Relaxed structures from a DFT study of these cases:
- a 2-atom Au cluster on Ir(111)
- a single Au adatom on Ir(111)
- a 3-atom Au cluster on Ir(111)
- a 4-atom Au cluster on Ir(111)
- a 5-atom Au cluster on Ir(111)
- a 6-atom Au cluster on Ir(111)

They can include metastable forms and reference structures, such as a clean host or a free molecule. Learned potentials proposed many of the starting structures, and made any amorphous part.

A slab (Au5Ir64), relaxed in r2SCAN+rVV10 with the first 32 atoms held:
69
Lattice="10.8442 0 0 5.4221 9.3913 0 0 0 25.1" pbc="T T F"
Ir 1.356 0.783 2
Ir 4.067 0.783 2
Ir 6.778 0.783 2
Ir 9.489 0.783 2
Ir 2.711 3.13 2
Ir 5.422 3.13 2
Ir 8.133 3.13 2
Ir 10.844 3.13 2
Ir 4.067 5.478 2
Ir 6.778 5.478 2
Ir 9.489 5.478 2
Ir 12.2 5.478 2
Ir 5.422 7.826 2
Ir 8.133 7.826 2
Ir 10.844 7.826 2
Ir 13.555 7.826 2
Ir 2.711 1.565 4.214
Ir 5.422 1.565 4.214
Ir 8.133 1.565 4.214
Ir 10.844 1.565 4.214
Ir 4.067 3.913 4.214
Ir 6.778 3.913 4.214
Ir 9.489 3.913 4.214
Ir 12.2 3.913 4.214
Ir 5.422 6.261 4.214
Ir 8.133 6.261 4.214
Ir 10.844 6.261 4.214
Ir 13.555 6.261 4.214
Ir 6.778 8.609 4.214
Ir 9.489 8.609 4.214
Ir 12.2 8.609 4.214
Ir 14.911 8.609 4.214
Ir 5.427 0.001 6.406
Ir 4.06 2.349 6.39
Ir 6.777 2.349 6.409
Ir 9.485 2.349 6.393
Ir 12.2 2.353 6.399
Ir 2.715 4.698 6.411
Ir 5.423 4.694 6.408
Ir 8.13 4.694 6.409
Ir 10.84 4.7 6.4
Ir 4.065 7.037 6.412
Ir 6.772 7.047 6.389
Ir 9.489 7.038 6.405
Ir 12.2 7.041 6.396
Ir 8.139 9.386 6.389
Ir 13.548 9.39 6.4
Ir 16.26 9.387 6.399
Ir 5.417 3.104 8.531
Ir 6.798 5.498 8.531
Ir 1.359 0.782 8.564
Ir 4.054 0.767 8.57
Ir 6.785 0.755 8.603
Ir 9.503 0.776 8.565
Ir 2.682 3.115 8.595
Ir 8.171 3.11 8.585
Ir 10.858 3.123 8.564
Ir 4.027 5.503 8.59
Ir 9.517 5.487 8.602
Ir 12.186 5.486 8.573
Ir 8.141 7.847 8.57
Ir 10.846 7.826 8.571
Ir 13.543 7.835 8.573
Ir 5.422 7.861 8.595
Au 6.653 2.306 10.812
Au 4.074 3.799 10.791
Au 8.108 4.826 10.812
Au 5.524 6.314 10.791
Au 6.081 4.317 12.568

A slab (Au5Ir64), relaxed in r2SCAN+rVV10 with the first 32 atoms held:
69
Lattice="10.8442 0 0 5.4221 9.3913 0 0 0 25.1" pbc="T T F"
Ir 1.356 0.783 2
Ir 4.067 0.783 2
Ir 6.778 0.783 2
Ir 9.489 0.783 2
Ir 2.711 3.13 2
Ir 5.422 3.13 2
Ir 8.133 3.13 2
Ir 10.844 3.13 2
Ir 4.067 5.478 2
Ir 6.778 5.478 2
Ir 9.489 5.478 2
Ir 12.2 5.478 2
Ir 5.422 7.826 2
Ir 8.133 7.826 2
Ir 10.844 7.826 2
Ir 13.555 7.826 2
Ir 2.711 1.565 4.214
Ir 5.422 1.565 4.214
Ir 8.133 1.565 4.214
Ir 10.844 1.565 4.214
Ir 4.067 3.913 4.214
Ir 6.778 3.913 4.214
Ir 9.489 3.913 4.214
Ir 12.2 3.913 4.214
Ir 5.422 6.261 4.214
Ir 8.133 6.261 4.214
Ir 10.844 6.261 4.214
Ir 13.555 6.261 4.214
Ir 6.778 8.609 4.214
Ir 9.489 8.609 4.214
Ir 12.2 8.609 4.214
Ir 14.911 8.609 4.214
Ir 2.708 0.002 6.394
Ir 8.129 0.002 6.412
Ir 4.07 2.347 6.408
Ir 6.776 2.341 6.415
Ir 9.483 2.349 6.403
Ir 12.195 2.352 6.396
Ir 2.709 4.694 6.397
Ir 5.422 4.693 6.404
Ir 8.131 4.696 6.395
Ir 10.845 4.691 6.406
Ir 6.778 7.033 6.401
Ir 9.501 7.043 6.404
Ir 12.199 7.044 6.404
Ir 14.904 7.042 6.396
Ir 10.834 9.388 6.391
Ir 16.263 9.389 6.39
Ir 6.788 0.785 8.539
Ir 8.162 3.143 8.536
Ir 1.361 0.773 8.563
Ir 4.021 0.768 8.579
Ir 9.518 0.753 8.578
Ir 2.7 3.136 8.573
Ir 10.874 3.135 8.599
Ir 5.383 3.162 8.58
Ir 4.059 5.489 8.569
Ir 6.779 5.505 8.602
Ir 9.499 5.497 8.571
Ir 12.204 5.47 8.575
Ir 5.43 7.821 8.563
Ir 8.136 7.827 8.564
Ir 10.839 7.805 8.601
Ir 13.583 7.798 8.59
Au 5.229 1.576 10.792
Au 9.464 2.367 10.785
Au 6.92 3.88 10.807
Au 12.314 8.729 10.793
Au 7.44 1.581 12.34

A slab (Au5Ir64), relaxed in RPBE with the first 32 atoms held:
69
Lattice="10.9924 0 0 5.4962 9.5197 0 0 0 25.4431" pbc="T T F"
Ir 1.375 0.794 2.027
Ir 4.122 0.794 2.027
Ir 6.871 0.794 2.027
Ir 9.619 0.794 2.027
Ir 2.748 3.173 2.027
Ir 5.496 3.173 2.027
Ir 8.244 3.173 2.027
Ir 10.992 3.173 2.027
Ir 4.122 5.553 2.027
Ir 6.871 5.553 2.027
Ir 9.619 5.553 2.027
Ir 12.367 5.553 2.027
Ir 5.496 7.933 2.027
Ir 8.244 7.933 2.027
Ir 10.992 7.933 2.027
Ir 13.74 7.933 2.027
Ir 2.748 1.586 4.272
Ir 5.496 1.586 4.272
Ir 8.244 1.586 4.272
Ir 10.992 1.586 4.272
Ir 4.122 3.966 4.272
Ir 6.871 3.966 4.272
Ir 9.619 3.966 4.272
Ir 12.367 3.966 4.272
Ir 5.496 6.347 4.272
Ir 8.244 6.347 4.272
Ir 10.992 6.347 4.272
Ir 13.74 6.347 4.272
Ir 6.871 8.727 4.272
Ir 9.619 8.727 4.272
Ir 12.367 8.727 4.272
Ir 15.115 8.727 4.272
Ir 8.245 0.001 6.485
Ir 10.983 0.002 6.477
Ir 4.127 2.384 6.471
Ir 6.872 2.38 6.49
Ir 9.612 2.385 6.502
Ir 12.361 2.383 6.471
Ir 5.504 4.761 6.488
Ir 8.251 4.756 6.522
Ir 10.985 4.763 6.502
Ir 13.734 4.767 6.477
Ir 6.873 7.133 6.488
Ir 9.619 7.138 6.49
Ir 12.366 7.139 6.485
Ir 15.112 7.142 6.479
Ir 8.244 9.514 6.471
Ir 11.002 9.515 6.485
Ir 1.379 0.796 8.667
Ir 4.115 0.797 8.665
Ir 6.848 0.764 8.693
Ir 9.649 0.753 8.695
Ir 11.037 3.147 8.701
Ir 2.748 3.168 8.667
Ir 5.446 3.163 8.693
Ir 8.245 3.15 8.677
Ir 12.417 5.547 8.695
Ir 4.11 5.556 8.678
Ir 6.814 5.586 8.701
Ir 9.639 5.564 8.677
Ir 5.488 7.942 8.678
Ir 13.751 7.927 8.691
Ir 8.228 7.982 8.693
Ir 11.006 7.967 8.693
Au 8.262 1.496 10.973
Au 6.768 3.951 10.995
Au 8.208 6.443 10.995
Au 11.081 6.378 10.972
Au 9.713 3.913 11.073

A slab (Au5Ir64), relaxed in PBEsol with the first 32 atoms held:
69
Lattice="10.834 0 0 5.417 9.3825 0 0 0 25.0764" pbc="T T F"
Ir 1.355 0.782 1.998
Ir 4.063 0.782 1.998
Ir 6.772 0.782 1.998
Ir 9.48 0.782 1.998
Ir 2.708 3.127 1.998
Ir 5.417 3.127 1.998
Ir 8.125 3.127 1.998
Ir 10.834 3.127 1.998
Ir 4.063 5.473 1.998
Ir 6.772 5.473 1.998
Ir 9.48 5.473 1.998
Ir 12.188 5.473 1.998
Ir 5.417 7.819 1.998
Ir 8.125 7.819 1.998
Ir 10.834 7.819 1.998
Ir 13.542 7.819 1.998
Ir 2.708 1.564 4.21
Ir 5.417 1.564 4.21
Ir 8.125 1.564 4.21
Ir 10.834 1.564 4.21
Ir 4.063 3.909 4.21
Ir 6.772 3.909 4.21
Ir 9.48 3.909 4.21
Ir 12.189 3.909 4.21
Ir 5.417 6.255 4.21
Ir 8.125 6.255 4.21
Ir 10.834 6.255 4.21
Ir 13.542 6.255 4.21
Ir 6.772 8.601 4.21
Ir 9.48 8.601 4.21
Ir 12.188 8.601 4.21
Ir 14.897 8.601 4.21
Ir 8.126 0.001 6.399
Ir 10.827 0.001 6.389
Ir 4.066 2.349 6.383
Ir 6.771 2.344 6.399
Ir 9.476 2.348 6.411
Ir 12.184 2.348 6.384
Ir 5.421 4.691 6.398
Ir 8.13 4.689 6.423
Ir 10.83 4.693 6.411
Ir 13.538 4.697 6.389
Ir 6.774 7.034 6.399
Ir 9.481 7.038 6.4
Ir 12.188 7.037 6.399
Ir 14.893 7.039 6.393
Ir 8.125 9.378 6.383
Ir 10.842 9.378 6.395
Ir 1.359 0.784 8.548
Ir 4.056 0.786 8.546
Ir 2.709 3.122 8.548
Ir 8.127 3.11 8.543
Ir 9.496 5.48 8.544
Ir 9.51 0.744 8.574
Ir 6.749 0.754 8.574
Ir 5.37 3.118 8.575
Ir 10.877 3.103 8.582
Ir 4.051 5.475 8.559
Ir 6.716 5.505 8.574
Ir 12.236 5.466 8.574
Ir 5.409 7.828 8.559
Ir 13.552 7.813 8.575
Ir 8.111 7.864 8.575
Ir 10.847 7.852 8.574
Au 8.143 1.516 10.774
Au 6.705 3.899 10.801
Au 8.102 6.318 10.801
Au 10.885 6.264 10.774
Au 9.557 3.865 10.876

A slab (Au5Ir64), relaxed in RPBE with the first 32 atoms held:
69
Lattice="10.9924 0 0 5.4962 9.5197 0 0 0 25.4431" pbc="T T F"
Ir 1.375 0.794 2.027
Ir 4.122 0.794 2.027
Ir 6.871 0.794 2.027
Ir 9.619 0.794 2.027
Ir 2.748 3.173 2.027
Ir 5.496 3.173 2.027
Ir 8.244 3.173 2.027
Ir 10.992 3.173 2.027
Ir 4.122 5.553 2.027
Ir 6.871 5.553 2.027
Ir 9.619 5.553 2.027
Ir 12.367 5.553 2.027
Ir 5.496 7.933 2.027
Ir 8.244 7.933 2.027
Ir 10.992 7.933 2.027
Ir 13.74 7.933 2.027
Ir 2.748 1.586 4.272
Ir 5.496 1.586 4.272
Ir 8.244 1.586 4.272
Ir 10.992 1.586 4.272
Ir 4.122 3.966 4.272
Ir 6.871 3.966 4.272
Ir 9.619 3.966 4.272
Ir 12.367 3.966 4.272
Ir 5.496 6.347 4.272
Ir 8.244 6.347 4.272
Ir 10.992 6.347 4.272
Ir 13.74 6.347 4.272
Ir 6.871 8.727 4.272
Ir 9.619 8.727 4.272
Ir 12.367 8.727 4.272
Ir 15.115 8.727 4.272
Ir 5.504 0.002 6.488
Ir 8.238 0.001 6.483
Ir 1.378 2.387 6.481
Ir 4.119 2.383 6.476
Ir 6.87 2.385 6.498
Ir 9.615 2.382 6.476
Ir 2.756 4.764 6.497
Ir 5.5 4.758 6.499
Ir 8.241 4.759 6.498
Ir 10.988 4.766 6.483
Ir 4.123 7.132 6.497
Ir 6.866 7.141 6.476
Ir 9.621 7.133 6.488
Ir 12.369 7.139 6.477
Ir 5.492 9.514 6.481
Ir 8.252 9.516 6.47
Ir 1.376 0.792 8.671
Ir 4.106 0.774 8.677
Ir 6.877 0.764 8.718
Ir 9.633 0.786 8.672
Ir 5.487 3.143 8.654
Ir 2.716 3.157 8.711
Ir 8.283 3.151 8.704
Ir 11.006 3.165 8.672
Ir 4.079 5.578 8.709
Ir 6.892 5.576 8.654
Ir 9.647 5.562 8.719
Ir 12.35 5.561 8.681
Ir 10.993 7.933 8.679
Ir 13.725 7.943 8.68
Ir 5.495 7.968 8.711
Ir 8.253 7.957 8.677
Au 6.744 2.328 10.994
Au 4.117 3.849 10.973
Au 8.226 4.895 10.994
Au 5.594 6.409 10.973
Au 6.161 4.375 12.826

A slab (Au5Ir64), relaxed in PBEsol with the first 32 atoms held:
69
Lattice="10.834 0 0 5.417 9.3825 0 0 0 25.0764" pbc="T T F"
Ir 1.355 0.782 1.998
Ir 4.063 0.782 1.998
Ir 6.772 0.782 1.998
Ir 9.48 0.782 1.998
Ir 2.708 3.127 1.998
Ir 5.417 3.127 1.998
Ir 8.125 3.127 1.998
Ir 10.834 3.127 1.998
Ir 4.063 5.473 1.998
Ir 6.772 5.473 1.998
Ir 9.48 5.473 1.998
Ir 12.188 5.473 1.998
Ir 5.417 7.819 1.998
Ir 8.125 7.819 1.998
Ir 10.834 7.819 1.998
Ir 13.542 7.819 1.998
Ir 2.708 1.564 4.21
Ir 5.417 1.564 4.21
Ir 8.125 1.564 4.21
Ir 10.834 1.564 4.21
Ir 4.063 3.909 4.21
Ir 6.772 3.909 4.21
Ir 9.48 3.909 4.21
Ir 12.189 3.909 4.21
Ir 5.417 6.255 4.21
Ir 8.125 6.255 4.21
Ir 10.834 6.255 4.21
Ir 13.542 6.255 4.21
Ir 6.772 8.601 4.21
Ir 9.48 8.601 4.21
Ir 12.188 8.601 4.21
Ir 14.897 8.601 4.21
Ir 5.423 0.002 6.401
Ir 8.12 0.001 6.396
Ir 4.058 2.347 6.387
Ir 6.773 2.348 6.404
Ir 9.478 2.347 6.389
Ir 1.357 2.352 6.393
Ir 2.714 4.694 6.407
Ir 5.419 4.691 6.404
Ir 8.125 4.689 6.405
Ir 10.831 4.696 6.396
Ir 4.064 7.032 6.407
Ir 6.769 7.041 6.387
Ir 9.482 7.031 6.401
Ir 12.191 7.036 6.392
Ir 5.414 9.378 6.393
Ir 8.133 9.379 6.386
Ir 5.408 3.101 8.521
Ir 6.789 5.494 8.521
Ir 1.356 0.78 8.553
Ir 4.048 0.765 8.562
Ir 6.777 0.753 8.595
Ir 9.493 0.774 8.555
Ir 2.678 3.112 8.588
Ir 8.164 3.105 8.579
Ir 10.847 3.119 8.555
Ir 4.021 5.496 8.583
Ir 9.507 5.482 8.595
Ir 12.173 5.481 8.563
Ir 8.133 7.839 8.562
Ir 10.835 7.818 8.561
Ir 13.528 7.827 8.563
Ir 5.415 7.852 8.588
Au 6.641 2.322 10.792
Au 4.083 3.801 10.773
Au 8.08 4.815 10.791
Au 5.52 6.29 10.773
Au 6.073 4.313 12.551

A slab (Au6Ir64), relaxed in r2SCAN+rVV10 with the first 32 atoms held:
70
Lattice="10.8442 0 0 5.4221 9.3913 0 0 0 25.1" pbc="T T F"
Ir 1.356 0.783 2
Ir 4.067 0.783 2
Ir 6.778 0.783 2
Ir 9.489 0.783 2
Ir 2.711 3.13 2
Ir 5.422 3.13 2
Ir 8.133 3.13 2
Ir 10.844 3.13 2
Ir 4.067 5.478 2
Ir 6.778 5.478 2
Ir 9.489 5.478 2
Ir 12.2 5.478 2
Ir 5.422 7.826 2
Ir 8.133 7.826 2
Ir 10.844 7.826 2
Ir 13.555 7.826 2
Ir 2.711 1.565 4.214
Ir 5.422 1.565 4.214
Ir 8.133 1.565 4.214
Ir 10.844 1.565 4.214
Ir 4.067 3.913 4.214
Ir 6.778 3.913 4.214
Ir 9.489 3.913 4.214
Ir 12.2 3.913 4.214
Ir 5.422 6.261 4.214
Ir 8.133 6.261 4.214
Ir 10.844 6.261 4.214
Ir 13.555 6.261 4.214
Ir 6.778 8.609 4.214
Ir 9.489 8.609 4.214
Ir 12.2 8.609 4.214
Ir 14.911 8.609 4.214
Ir 4.072 2.349 6.389
Ir 12.195 2.344 6.394
Ir 6.779 2.352 6.402
Ir 9.486 2.351 6.403
Ir 5.419 4.694 6.4
Ir 8.136 4.7 6.427
Ir 10.848 4.695 6.398
Ir 13.551 4.703 6.396
Ir 4.076 7.046 6.415
Ir 6.778 7.035 6.414
Ir 9.481 7.042 6.426
Ir 12.199 7.044 6.395
Ir 5.423 9.387 6.4
Ir 8.13 9.389 6.395
Ir 10.846 9.386 6.396
Ir 13.558 9.389 6.4
Ir 1.361 0.818 8.579
Ir 4.073 0.792 8.564
Ir 6.774 0.773 8.569
Ir 9.482 0.779 8.576
Ir 2.713 3.13 8.555
Ir 5.391 3.096 8.582
Ir 8.132 3.07 8.58
Ir 10.87 3.104 8.579
Ir 4.032 5.467 8.586
Ir 6.764 5.474 8.551
Ir 9.498 5.486 8.558
Ir 12.236 5.474 8.577
Ir 13.546 7.835 8.582
Ir 5.375 7.854 8.575
Ir 8.162 7.855 8.581
Ir 10.868 7.869 8.58
Au 6.723 3.837 10.822
Au 9.536 3.861 10.825
Au 5.36 6.25 10.826
Au 10.915 6.306 10.793
Au 6.79 8.686 10.794
Au 8.168 6.31 11.013

A slab (Au6Ir64), relaxed in r2SCAN+rVV10 with the first 32 atoms held:
70
Lattice="10.8442 0 0 5.4221 9.3913 0 0 0 25.1" pbc="T T F"
Ir 1.356 0.783 2
Ir 4.067 0.783 2
Ir 6.778 0.783 2
Ir 9.489 0.783 2
Ir 2.711 3.13 2
Ir 5.422 3.13 2
Ir 8.133 3.13 2
Ir 10.844 3.13 2
Ir 4.067 5.478 2
Ir 6.778 5.478 2
Ir 9.489 5.478 2
Ir 12.2 5.478 2
Ir 5.422 7.826 2
Ir 8.133 7.826 2
Ir 10.844 7.826 2
Ir 13.555 7.826 2
Ir 2.711 1.565 4.214
Ir 5.422 1.565 4.214
Ir 8.133 1.565 4.214
Ir 10.844 1.565 4.214
Ir 4.067 3.913 4.214
Ir 6.778 3.913 4.214
Ir 9.489 3.913 4.214
Ir 12.2 3.913 4.214
Ir 5.422 6.261 4.214
Ir 8.133 6.261 4.214
Ir 10.844 6.261 4.214
Ir 13.555 6.261 4.214
Ir 6.778 8.609 4.214
Ir 9.489 8.609 4.214
Ir 12.2 8.609 4.214
Ir 14.911 8.609 4.214
Ir 1.357 2.349 6.389
Ir 4.064 2.346 6.405
Ir 6.775 2.346 6.405
Ir 9.481 2.349 6.389
Ir 5.42 4.694 6.44
Ir 8.131 4.694 6.404
Ir 10.841 4.704 6.4
Ir 13.552 4.694 6.405
Ir 6.775 7.042 6.405
Ir 9.488 7.043 6.403
Ir 12.195 7.043 6.403
Ir 14.908 7.042 6.405
Ir 5.419 9.385 6.389
Ir 8.139 9.385 6.4
Ir 10.841 9.388 6.404
Ir 13.544 9.385 6.4
Ir 1.346 0.785 8.558
Ir 4.04 0.754 8.581
Ir 6.799 0.753 8.581
Ir 9.493 0.785 8.558
Ir 2.668 3.106 8.587
Ir 5.42 3.108 8.558
Ir 8.171 3.105 8.587
Ir 10.842 3.121 8.558
Ir 4.046 5.487 8.558
Ir 6.793 5.487 8.558
Ir 9.523 5.47 8.58
Ir 12.162 5.47 8.581
Ir 10.842 7.825 8.595
Ir 5.419 7.872 8.587
Ir 8.143 7.86 8.58
Ir 13.541 7.859 8.581
Au 5.421 1.506 10.798
Au 8.183 6.289 10.797
Au 13.504 6.289 10.798
Au 3.981 3.863 10.89
Au 6.863 3.863 10.89
Au 5.421 6.36 10.89

A slab (Au6Ir64), relaxed in r2SCAN+rVV10 with the first 32 atoms held:
70
Lattice="10.8442 0 0 5.4221 9.3913 0 0 0 25.1" pbc="T T F"
Ir 1.356 0.783 2
Ir 4.067 0.783 2
Ir 6.778 0.783 2
Ir 9.489 0.783 2
Ir 2.711 3.13 2
Ir 5.422 3.13 2
Ir 8.133 3.13 2
Ir 10.844 3.13 2
Ir 4.067 5.478 2
Ir 6.778 5.478 2
Ir 9.489 5.478 2
Ir 12.2 5.478 2
Ir 5.422 7.826 2
Ir 8.133 7.826 2
Ir 10.844 7.826 2
Ir 13.555 7.826 2
Ir 2.711 1.565 4.214
Ir 5.422 1.565 4.214
Ir 8.133 1.565 4.214
Ir 10.844 1.565 4.214
Ir 4.067 3.913 4.214
Ir 6.778 3.913 4.214
Ir 9.489 3.913 4.214
Ir 12.2 3.913 4.214
Ir 5.422 6.261 4.214
Ir 8.133 6.261 4.214
Ir 10.844 6.261 4.214
Ir 13.555 6.261 4.214
Ir 6.778 8.609 4.214
Ir 9.489 8.609 4.214
Ir 12.2 8.609 4.214
Ir 14.911 8.609 4.214
Ir 2.707 0.004 6.394
Ir 8.127 0.004 6.415
Ir 1.356 2.349 6.396
Ir 4.075 2.348 6.411
Ir 6.778 2.341 6.415
Ir 9.486 2.346 6.408
Ir 2.713 4.697 6.399
Ir 5.422 4.691 6.407
Ir 8.129 4.697 6.391
Ir 10.846 4.695 6.396
Ir 6.766 7.037 6.415
Ir 9.49 7.038 6.393
Ir 14.907 7.046 6.407
Ir 12.204 7.05 6.411
Ir 5.422 9.387 6.391
Ir 10.832 9.384 6.389
Ir 6.769 0.778 8.543
Ir 9.517 0.801 8.54
Ir 8.163 3.145 8.539
Ir 1.373 0.78 8.567
Ir 4.025 0.77 8.582
Ir 2.704 3.137 8.573
Ir 5.388 3.156 8.596
Ir 10.888 3.156 8.579
Ir 4.063 5.476 8.575
Ir 6.78 5.495 8.608
Ir 9.495 5.494 8.567
Ir 12.202 5.469 8.573
Ir 5.438 7.819 8.608
Ir 8.133 7.826 8.564
Ir 10.813 7.796 8.582
Ir 13.561 7.784 8.596
Au 5.304 1.534 10.809
Au 9.597 2.41 10.803
Au 6.989 3.778 10.838
Au 12.114 8.523 10.809
Au 14.899 8.859 10.838
Au 7.646 1.284 12.204

A slab (Au6Ir64), relaxed in RPBE with the first 32 atoms held:
70
Lattice="10.9924 0 0 5.4962 9.5197 0 0 0 25.4431" pbc="T T F"
Ir 1.375 0.794 2.027
Ir 4.122 0.794 2.027
Ir 6.871 0.794 2.027
Ir 9.619 0.794 2.027
Ir 2.748 3.173 2.027
Ir 5.496 3.173 2.027
Ir 8.244 3.173 2.027
Ir 10.992 3.173 2.027
Ir 4.122 5.553 2.027
Ir 6.871 5.553 2.027
Ir 9.619 5.553 2.027
Ir 12.367 5.553 2.027
Ir 5.496 7.933 2.027
Ir 8.244 7.933 2.027
Ir 10.992 7.933 2.027
Ir 13.74 7.933 2.027
Ir 2.748 1.586 4.272
Ir 5.496 1.586 4.272
Ir 8.244 1.586 4.272
Ir 10.992 1.586 4.272
Ir 4.122 3.966 4.272
Ir 6.871 3.966 4.272
Ir 9.619 3.966 4.272
Ir 12.367 3.966 4.272
Ir 5.496 6.347 4.272
Ir 8.244 6.347 4.272
Ir 10.992 6.347 4.272
Ir 13.74 6.347 4.272
Ir 6.871 8.727 4.272
Ir 9.619 8.727 4.272
Ir 12.367 8.727 4.272
Ir 15.115 8.727 4.272
Ir 1.38 2.383 6.47
Ir 4.124 2.381 6.492
Ir 6.869 2.381 6.492
Ir 9.613 2.383 6.47
Ir 2.75 4.761 6.491
Ir 5.496 4.76 6.531
Ir 8.243 4.761 6.491
Ir 10.993 4.771 6.484
Ir 4.122 7.138 6.492
Ir 6.871 7.138 6.492
Ir 9.62 7.141 6.486
Ir 12.365 7.141 6.486
Ir 5.496 9.514 6.47
Ir 8.254 9.514 6.485
Ir 10.993 9.518 6.486
Ir 13.731 9.514 6.485
Ir 1.366 0.798 8.666
Ir 4.098 0.766 8.692
Ir 6.895 0.766 8.692
Ir 9.627 0.798 8.666
Ir 2.705 3.148 8.695
Ir 5.496 3.148 8.682
Ir 8.288 3.148 8.695
Ir 10.993 3.164 8.666
Ir 9.655 5.546 8.692
Ir 12.33 5.546 8.692
Ir 4.101 5.566 8.682
Ir 6.892 5.566 8.682
Ir 10.993 7.933 8.699
Ir 5.496 7.983 8.695
Ir 8.256 7.968 8.692
Ir 13.729 7.968 8.692
Au 5.496 1.494 10.972
Au 8.326 6.393 10.973
Au 13.659 6.393 10.972
Au 4.023 3.91 11.06
Au 6.969 3.91 11.06
Au 5.496 6.46 11.06

A slab (Au6Ir64), relaxed in PBEsol with the first 32 atoms held:
70
Lattice="10.834 0 0 5.417 9.3825 0 0 0 25.0764" pbc="T T F"
Ir 1.355 0.782 1.998
Ir 4.063 0.782 1.998
Ir 6.772 0.782 1.998
Ir 9.48 0.782 1.998
Ir 2.708 3.127 1.998
Ir 5.417 3.127 1.998
Ir 8.125 3.127 1.998
Ir 10.834 3.127 1.998
Ir 4.063 5.473 1.998
Ir 6.772 5.473 1.998
Ir 9.48 5.473 1.998
Ir 12.188 5.473 1.998
Ir 5.417 7.819 1.998
Ir 8.125 7.819 1.998
Ir 10.834 7.819 1.998
Ir 13.542 7.819 1.998
Ir 2.708 1.564 4.21
Ir 5.417 1.564 4.21
Ir 8.125 1.564 4.21
Ir 10.834 1.564 4.21
Ir 4.063 3.909 4.21
Ir 6.772 3.909 4.21
Ir 9.48 3.909 4.21
Ir 12.189 3.909 4.21
Ir 5.417 6.255 4.21
Ir 8.125 6.255 4.21
Ir 10.834 6.255 4.21
Ir 13.542 6.255 4.21
Ir 6.772 8.601 4.21
Ir 9.48 8.601 4.21
Ir 12.188 8.601 4.21
Ir 14.897 8.601 4.21
Ir 1.358 2.348 6.383
Ir 4.062 2.345 6.401
Ir 6.772 2.345 6.401
Ir 9.476 2.348 6.383
Ir 5.417 4.691 6.43
Ir 8.127 4.691 6.401
Ir 10.834 4.7 6.394
Ir 13.541 4.691 6.401
Ir 6.772 7.038 6.401
Ir 9.482 7.038 6.401
Ir 12.187 7.038 6.401
Ir 14.896 7.038 6.401
Ir 5.417 9.378 6.383
Ir 8.134 9.378 6.394
Ir 10.834 9.381 6.401
Ir 13.535 9.378 6.394
Ir 1.347 0.786 8.546
Ir 9.487 0.786 8.546
Ir 5.417 3.108 8.547
Ir 10.834 3.119 8.546
Ir 4.046 5.482 8.547
Ir 6.787 5.482 8.547
Ir 4.039 0.755 8.573
Ir 6.795 0.755 8.573
Ir 2.668 3.104 8.578
Ir 8.165 3.104 8.578
Ir 9.515 5.466 8.573
Ir 12.153 5.466 8.573
Ir 10.834 7.819 8.587
Ir 5.417 7.865 8.578
Ir 8.137 7.853 8.573
Ir 13.531 7.853 8.573
Au 5.417 1.526 10.776
Au 8.158 6.274 10.776
Au 13.51 6.273 10.776
Au 3.989 3.867 10.867
Au 6.845 3.867 10.867
Au 5.417 6.34 10.867

A slab (Au6Ir64), relaxed in RPBE with the first 32 atoms held:
70
Lattice="10.9924 0 0 5.4962 9.5197 0 0 0 25.4431" pbc="T T F"
Ir 1.375 0.794 2.027
Ir 4.122 0.794 2.027
Ir 6.871 0.794 2.027
Ir 9.619 0.794 2.027
Ir 2.748 3.173 2.027
Ir 5.496 3.173 2.027
Ir 8.244 3.173 2.027
Ir 10.992 3.173 2.027
Ir 4.122 5.553 2.027
Ir 6.871 5.553 2.027
Ir 9.619 5.553 2.027
Ir 12.367 5.553 2.027
Ir 5.496 7.933 2.027
Ir 8.244 7.933 2.027
Ir 10.992 7.933 2.027
Ir 13.74 7.933 2.027
Ir 2.748 1.586 4.272
Ir 5.496 1.586 4.272
Ir 8.244 1.586 4.272
Ir 10.992 1.586 4.272
Ir 4.122 3.966 4.272
Ir 6.871 3.966 4.272
Ir 9.619 3.966 4.272
Ir 12.367 3.966 4.272
Ir 5.496 6.347 4.272
Ir 8.244 6.347 4.272
Ir 10.992 6.347 4.272
Ir 13.74 6.347 4.272
Ir 6.871 8.727 4.272
Ir 9.619 8.727 4.272
Ir 12.367 8.727 4.272
Ir 15.115 8.727 4.272
Ir 2.748 0.006 6.477
Ir 8.24 0.006 6.503
Ir 4.134 2.382 6.495
Ir 6.873 2.373 6.503
Ir 9.615 2.378 6.498
Ir 12.367 2.384 6.479
Ir 2.751 4.761 6.48
Ir 5.498 4.755 6.491
Ir 8.242 4.761 6.476
Ir 10.996 4.758 6.479
Ir 6.86 7.134 6.497
Ir 9.623 7.137 6.477
Ir 12.374 7.149 6.495
Ir 15.111 7.144 6.491
Ir 5.496 9.517 6.476
Ir 10.984 9.515 6.475
Ir 1.393 0.79 8.675
Ir 4.08 0.782 8.697
Ir 6.859 0.787 8.66
Ir 9.649 0.81 8.661
Ir 2.739 3.18 8.682
Ir 5.459 3.2 8.712
Ir 8.273 3.192 8.661
Ir 11.034 3.197 8.698
Ir 4.117 5.55 8.682
Ir 12.368 5.542 8.682
Ir 6.872 5.572 8.715
Ir 9.625 5.571 8.675
Ir 5.513 7.925 8.715
Ir 8.244 7.933 8.673
Ir 10.961 7.902 8.697
Ir 13.745 7.888 8.712
Au 5.369 1.558 10.982
Au 9.721 2.44 10.981
Au 7.077 3.851 11.011
Au 12.278 8.632 10.982
Au 15.118 8.963 11.011
Au 7.744 1.298 12.472
